Relaxed point defects in Si4TeBe (P3m1)

Each is one defect in a periodic cell, named by the atoms that it adds and removes. Nearby atoms may have rearranged, and its site needn't be the most stable one. Unless it was free, the lattice is the bulk crystal's, which may come from another functional.

Te in place of one Si atom (Be9Si35Te10, charge -2), relaxed in r2SCAN+rVV10:
54
Lattice="-11.6547 0 0 -5.8273 -10.0932 0 -5.8273 3.3644 9.56" pbc="T T T"
Te -17.482 -10.006 0.067
Si -11.657 -6.737 0.078
Te -5.828 -3.321 2.534
Te -15.562 -6.72 2.588
Te -7.751 -6.72 2.585
Te -13.594 -3.324 2.592
Te -9.717 -3.325 2.591
Te -7.791 0.034 2.586
Te -3.867 0.034 2.584
Te -11.656 -6.701 2.663
Be -15.56 -4.456 3.424
Be -7.752 -4.456 3.424
Be -5.829 -1.083 3.443
Te -11.655 -0.005 3.364
Be -13.617 -7.829 3.46
Be -9.696 -7.829 3.46
Be -11.656 -4.441 3.468
Be -17.484 -7.777 3.573
Be -13.668 -1.141 3.572
Be -9.644 -1.141 3.572
Si -15.575 -4.472 5.65
Si -7.737 -4.472 5.649
Si -13.622 -7.866 5.664
Si -9.692 -7.865 5.664
Si -11.656 -4.477 5.674
Si -5.829 -1.151 5.669
Si -17.484 -7.787 5.772
Si -13.642 -1.165 5.762
Si -9.671 -1.164 5.761
Si -13.63 -5.593 6.362
Si -9.682 -5.593 6.362
Si -5.83 1.118 6.391
Si -17.484 -5.559 6.536
Si -15.575 -2.264 6.516
Si -7.737 -2.263 6.516
Si -11.656 -2.249 6.484
Si -13.592 1.115 6.465
Si -9.722 1.115 6.466
Si -21.156 -5.554 8.663
Si -13.812 -5.555 8.662
Si -17.483 0.996 8.709
Si -11.656 -2.301 8.832
Si -13.603 1.091 8.805
Si -9.71 1.092 8.805
Si -17.484 -5.603 8.873
Si -19.386 -2.275 8.858
Si -15.582 -2.274 8.858
Si -21.341 -3.373 9.529
Si -13.627 -3.373 9.526
Si -15.541 -0.019 9.53
Si -11.657 -0.03 9.509
Si -7.773 -0.018 9.531
Si -13.571 3.336 9.516
Si -9.743 3.336 9.513

Te in place of one Si atom (Be9Si35Te10, charge -1, atomic moments summing to 0.3 μB), relaxed in r2SCAN+rVV10:
54
Lattice="-11.6547 0 0 -5.8273 -10.0932 0 -5.8273 3.3644 9.56" pbc="T T T"
Te -17.482 -10.067 0.068
Si -11.657 -6.733 0.087
Te -5.829 -3.342 2.546
Te -15.556 -6.725 2.587
Te -7.756 -6.725 2.584
Te -13.593 -3.326 2.585
Te -9.72 -3.326 2.584
Te -7.79 0.024 2.576
Te -3.868 0.024 2.575
Te -11.657 -6.704 2.665
Be -15.551 -4.462 3.426
Be -7.762 -4.463 3.425
Be -5.829 -1.1 3.428
Te -11.656 0.014 3.369
Be -13.614 -7.836 3.454
Be -9.699 -7.835 3.453
Be -11.656 -4.444 3.46
Be -17.484 -7.763 3.571
Be -13.659 -1.135 3.562
Be -9.654 -1.136 3.562
Si -13.617 -7.864 5.661
Si -9.695 -7.863 5.66
Si -15.572 -4.474 5.654
Si -11.656 -4.472 5.668
Si -7.74 -4.474 5.654
Si -5.829 -1.156 5.655
Si -17.483 -7.789 5.771
Si -13.643 -1.159 5.758
Si -9.669 -1.159 5.757
Si -13.62 -5.596 6.37
Si -9.692 -5.596 6.37
Si -5.829 1.107 6.373
Si -17.484 -5.563 6.532
Si -15.579 -2.263 6.511
Si -7.734 -2.263 6.512
Si -11.656 -2.246 6.472
Si -13.595 1.119 6.465
Si -9.719 1.118 6.466
Si -21.188 -5.546 8.68
Si -13.779 -5.548 8.679
Si -17.484 0.967 8.686
Si -11.657 -2.27 8.82
Si -13.608 1.105 8.809
Si -9.706 1.105 8.809
Si -17.484 -5.589 8.87
Si -19.395 -2.277 8.856
Si -15.573 -2.278 8.856
Si -13.613 -3.363 9.542
Si -9.701 -3.363 9.545
Si -15.538 -0.023 9.542
Si -11.657 -0.009 9.525
Si -7.775 -0.022 9.543
Si -13.574 3.352 9.535
Si -9.739 3.352 9.534

Te in place of one Si atom (Be24Si95Te25, charge +2), relaxed in r2SCAN+rVV10:
144
Lattice="5.8273 10.0932 -9.56 5.8273 10.0932 9.56 11.6547 -6.7288 -9.56" pbc="T T T"
Be 17.481 5.609 -15.842
Be 15.523 2.237 -15.67
Be 13.583 5.601 -15.668
Si 15.532 2.173 -13.452
Si 19.478 9.013 -13.451
Si 13.597 -1.138 -13.436
Si 13.535 5.633 -13.449
Te 17.481 5.614 -13.389
Si 13.574 1.1 -12.646
Si 15.307 4.35 -12.574
Si 11.625 4.476 -12.643
Si 9.712 7.852 -12.65
Si 13.583 7.861 -12.626
Si 17.485 8.131 -12.568
Si 11.653 -2.241 -10.306
Si 9.713 1.123 -10.298
Si 13.592 1.112 -10.29
Si 11.647 4.485 -10.288
Si 9.71 7.849 -10.295
Si 13.582 7.857 -10.277
Si 15.533 11.221 -10.287
Si 19.428 11.221 -10.289
Si 15.528 4.477 -10.236
Si 17.483 7.863 -10.232
Si 11.648 -0.003 -9.554
Si 7.772 6.73 -9.552
Si 9.713 10.092 -9.557
Si 15.531 -0.008 -9.546
Si 13.574 3.35 -9.528
Si 9.708 3.363 -9.548
Si 11.646 6.726 -9.543
Si 15.523 6.739 -9.538
Si 13.595 10.102 -9.543
Si 17.482 10.123 -9.527
Si 21.37 10.104 -9.547
Te 9.685 -3.347 -6.988
Te 7.764 0.008 -6.968
Te 11.653 0.012 -6.968
Te 5.827 3.364 -6.96
Te 9.709 3.367 -6.964
Te 7.77 6.723 -6.968
Te 11.652 6.73 -6.961
Te 15.54 6.728 -6.956
Te 5.825 10.061 -6.988
Te 9.718 10.089 -6.97
Te 13.594 10.094 -6.961
Te 11.662 13.457 -6.969
Te 15.536 13.458 -6.964
Te 19.415 13.455 -6.969
Te 13.593 3.365 -6.949
Te 17.478 10.097 -6.948
Be 9.712 -1.101 -6.108
Be 13.595 -1.102 -6.109
Be 7.771 2.249 -6.092
Be 15.538 2.246 -6.094
Be 11.647 2.252 -6.093
Be 5.829 5.608 -6.095
Be 9.713 5.609 -6.094
Be 13.593 5.612 -6.094
Be 17.481 5.608 -6.093
Be 7.784 8.966 -6.108
Be 11.658 8.97 -6.094
Be 15.534 8.975 -6.094
Be 19.422 8.973 -6.094
Be 9.726 12.328 -6.108
Be 13.599 12.336 -6.093
Be 17.474 12.342 -6.092
Si 5.821 -1.118 -3.873
Si 9.66 -1.08 -3.889
Si 3.886 2.241 -3.873
Si 7.76 2.252 -3.874
Si 11.655 2.25 -3.875
Si 15.553 2.252 -3.875
Si 5.827 5.6 -3.876
Si 9.714 5.595 -3.876
Si 13.599 5.609 -3.875
Si 17.485 5.605 -3.875
Si 7.778 8.903 -3.89
Si 11.662 8.968 -3.876
Si 15.54 8.97 -3.875
Si 13.611 12.34 -3.875
Si 17.478 12.332 -3.875
Si 9.774 12.361 -3.889
Si 11.66 15.704 -3.876
Si 15.526 15.705 -3.874
Si 5.828 1.124 -3.091
Si 9.709 1.157 -3.083
Si 13.604 1.158 -3.085
Si 3.887 4.484 -3.093
Si 7.77 4.492 -3.088
Si 11.661 4.492 -3.093
Si 15.543 4.494 -3.101
Si 5.828 7.833 -3.065
Si 9.74 7.832 -3.083
Si 13.603 7.85 -3.098
Si 17.479 7.848 -3.101
Si 11.688 11.204 -3.084
Si 15.543 11.211 -3.093
Si 9.728 14.59 -3.066
Si 13.595 14.579 -3.088
Si 8.004 11.08 -3.011
Si 1.947 1.117 -0.744
Si 5.825 1.119 -0.735
Si 3.889 4.482 -0.738
Si 7.768 4.482 -0.734
Si 11.653 4.483 -0.738
Si 15.536 4.485 -0.746
Si 5.826 7.83 -0.715
Si 9.714 7.84 -0.728
Si 13.591 7.853 -0.742
Si 7.782 11.206 -0.673
Si 11.662 11.214 -0.729
Si 9.728 14.586 -0.717
Si 13.598 14.58 -0.734
Si 11.658 17.939 -0.738
Si 1.941 3.364 -0.023
Si 5.828 3.361 0.007
Si 9.712 3.371 0.013
Si 13.599 3.372 0.005
Si 7.776 6.721 0.019
Si 11.661 6.723 0.009
Si 15.538 6.731 -0.023
Si 5.828 10.072 0.022
Si 9.739 10.077 0.034
Si 13.606 10.093 0.008
Si 7.79 13.468 0.024
Si 11.666 13.456 0.018
Te 1.969 3.38 2.573
Te 3.892 6.733 2.595
Te 7.769 6.727 2.601
Te 11.645 6.73 2.593
Te 5.829 10.093 2.604
Te 9.716 10.09 2.613
Te 7.769 13.455 2.605
Te 9.71 16.813 2.594
Be 5.829 5.605 3.465
Be 9.709 5.605 3.468
Be 7.772 8.968 3.467
Be 11.661 8.969 3.468
Be 9.717 12.337 3.468
Si 7.772 8.971 5.686
Si 5.832 7.853 6.467
Si 7.773 11.215 6.46
Si 5.828 10.096 9.537

Be in place of one Si atom (Be25Si95Te24, charge -2), relaxed in r2SCAN+rVV10:
144
Lattice="5.8273 10.0932 -9.56 5.8273 10.0932 9.56 11.6547 -6.7288 -9.56" pbc="T T T"
Be 17.481 3.365 -19.038
Be 13.615 5.596 -15.656
Be 15.59 2.271 -15.649
Be 17.481 5.548 -15.649
Si 13.593 -1.129 -13.43
Si 15.533 2.237 -13.432
Si 13.599 5.604 -13.433
Si 17.482 5.612 -13.432
Si 19.427 8.974 -13.43
Si 11.656 4.484 -12.651
Si 13.599 7.85 -12.651
Si 13.6 1.117 -12.644
Si 15.544 4.483 -12.65
Si 9.702 7.856 -12.644
Si 17.488 7.85 -12.644
Si 11.652 -2.276 -10.282
Si 9.714 1.111 -10.292
Si 13.59 1.11 -10.287
Si 11.65 4.486 -10.292
Si 15.539 4.482 -10.292
Si 13.592 7.848 -10.292
Si 9.69 7.86 -10.285
Si 17.485 7.855 -10.287
Si 15.546 11.211 -10.292
Si 19.449 11.225 -10.282
Si 11.653 -0.026 -9.552
Si 9.707 3.359 -9.557
Si 13.594 3.361 -9.55
Si 7.721 6.749 -9.58
Si 11.638 6.737 -9.557
Si 15.54 6.73 -9.55
Si 9.668 10.125 -9.58
Si 13.597 10.097 -9.556
Si 17.502 10.104 -9.552
Te 9.725 -3.378 -6.98
Te 13.58 -3.379 -6.982
Te 7.772 -0.003 -6.965
Te 11.653 -0.008 -6.96
Te 5.827 3.371 -6.967
Te 9.712 3.365 -6.964
Te 13.599 3.362 -6.959
Te 7.765 6.744 -6.98
Te 11.65 6.727 -6.965
Te 15.54 6.722 -6.959
Te 5.825 10.091 -7.036
Te 9.694 10.086 -6.98
Te 13.592 10.087 -6.964
Te 17.485 10.093 -6.959
Te 21.368 10.109 -6.981
Te 11.646 13.45 -6.967
Te 19.44 13.449 -6.98
Te 15.539 13.452 -6.963
Be 9.712 -1.143 -6.093
Be 13.595 -1.144 -6.092
Be 7.768 2.245 -6.091
Be 11.654 2.239 -6.089
Be 15.541 2.238 -6.076
Be 5.826 5.626 -6.098
Be 9.695 5.618 -6.096
Be 13.592 5.609 -6.086
Be 17.486 5.605 -6.077
Be 7.719 9.001 -6.091
Be 11.634 8.979 -6.096
Be 15.541 8.971 -6.089
Be 19.442 8.982 -6.092
Be 9.694 12.327 -6.097
Be 13.592 12.334 -6.091
Be 17.499 12.344 -6.094
Si 5.823 -1.126 -3.869
Si 9.716 -1.125 -3.87
Si 3.87 2.233 -3.867
Si 7.769 2.241 -3.87
Si 11.664 2.238 -3.868
Si 15.558 2.251 -3.858
Si 5.823 5.606 -3.875
Si 9.717 5.606 -3.873
Si 13.612 5.596 -3.868
Si 17.482 5.584 -3.858
Si 7.772 8.968 -3.874
Si 11.656 8.966 -3.873
Si 15.546 8.962 -3.868
Si 9.709 12.338 -3.875
Si 13.597 12.334 -3.869
Si 17.484 12.33 -3.871
Si 11.655 15.714 -3.868
Si 15.54 15.703 -3.868
Si 5.825 1.124 -3.091
Si 9.717 1.123 -3.092
Si 13.613 1.126 -3.082
Si 3.887 4.482 -3.089
Si 7.771 4.491 -3.096
Si 11.66 4.488 -3.09
Si 13.598 7.845 -3.089
Si 17.486 7.835 -3.081
Si 5.828 7.852 -3.092
Si 9.711 7.852 -3.089
Si 7.769 11.214 -3.092
Si 11.651 11.213 -3.095
Si 15.54 11.21 -3.091
Si 9.717 14.58 -3.088
Si 13.595 14.581 -3.091
Si 15.538 4.487 -3.032
Si 1.809 1.038 -0.682
Si 5.816 1.108 -0.732
Si 15.669 4.406 -0.679
Si 3.868 4.473 -0.73
Si 7.766 4.478 -0.736
Si 11.665 4.474 -0.73
Si 5.825 7.844 -0.734
Si 9.716 7.843 -0.732
Si 13.607 7.839 -0.729
Si 7.769 11.213 -0.733
Si 11.654 11.215 -0.735
Si 9.711 14.594 -0.729
Si 13.599 14.59 -0.732
Si 11.658 18.091 -0.682
Si 1.947 3.302 -0.021
Si 5.822 3.358 0
Si 9.715 3.367 0.004
Si 13.643 3.397 -0.02
Si 3.885 6.718 0.007
Si 7.771 6.725 0.009
Si 11.659 6.723 0.008
Si 15.53 6.67 -0.02
Si 5.83 10.088 0.011
Si 9.713 10.09 0.01
Si 13.594 10.085 0.003
Si 7.777 13.458 0.008
Si 11.655 13.462 0.001
Si 9.769 16.846 -0.02
Te 3.88 6.724 2.6
Te 7.766 6.726 2.601
Te 11.662 6.721 2.601
Te 5.826 10.089 2.602
Te 9.71 10.094 2.601
Te 7.769 13.459 2.6
Be 5.823 5.599 3.474
Be 9.714 5.606 3.471
Be 7.769 8.971 3.482
Be 11.656 8.969 3.47
Be 9.716 12.342 3.474
Si 7.754 8.979 5.7
Si 5.83 7.846 6.525
Si 7.774 11.215 6.526
